Relaxed surfaces of SnTe (R3m)

Miller indices refer to the conventional cell with roughly a = 4.5 Å, c = 11.1 Å. A slab's termination, or an adsorbate's site, needn't be the most stable one. Unless it was free, the lattice is the bulk crystal's, which may come from another functional.

A (01-12) slab (5 Sn and 5 Te atoms), relaxed in r2SCAN with the first 2 atoms held:
10
Lattice="4.4908 0 0 0 4.5693 0 0 0 27.2277" pbc="T T F"
Te 0 0.064 13.545
Sn 2.245 2.549 13.683
Te 0 4.567 7.284
Sn 2.245 2.579 7.399
Sn 0 0.202 10.301
Te 2.245 2.308 10.391
Sn 0 0.229 16.859
Te 2.245 2.341 16.856
Sn 2.245 2.641 19.845
Te 0 0.051 19.9

A (12-32) slab (11 Sn and 11 Te atoms), relaxed in r2SCAN with the first 10 atoms held:
22
Lattice="6.4067 0 0 3.0368 7.2105 0 0 0 28.5663" pbc="T T F"
Te 3.213 2.784 11.408
Sn 6.274 2.971 11.469
Te 3.102 7.124 12.83
Sn 3.126 0.101 12.891
Te 6.361 4.255 14.253
Sn 3.015 4.442 14.314
Te 3.213 1.385 15.675
Sn 6.274 1.572 15.736
Te 3.102 5.726 17.098
Sn 6.163 5.913 17.159
Te 3.202 4.245 7.242
Sn 6.142 4.148 7.438
Te 6.437 1.449 8.594
Sn 3.032 1.662 8.617
Sn 2.986 5.741 9.876
Te 6.364 5.644 9.999
Te 6.362 2.893 18.581
Sn 2.991 2.991 18.638
Sn 2.922 6.916 19.885
Te 6.315 7.106 19.964
Sn 6.082 4.408 21.119
Te 3.133 4.3 21.303
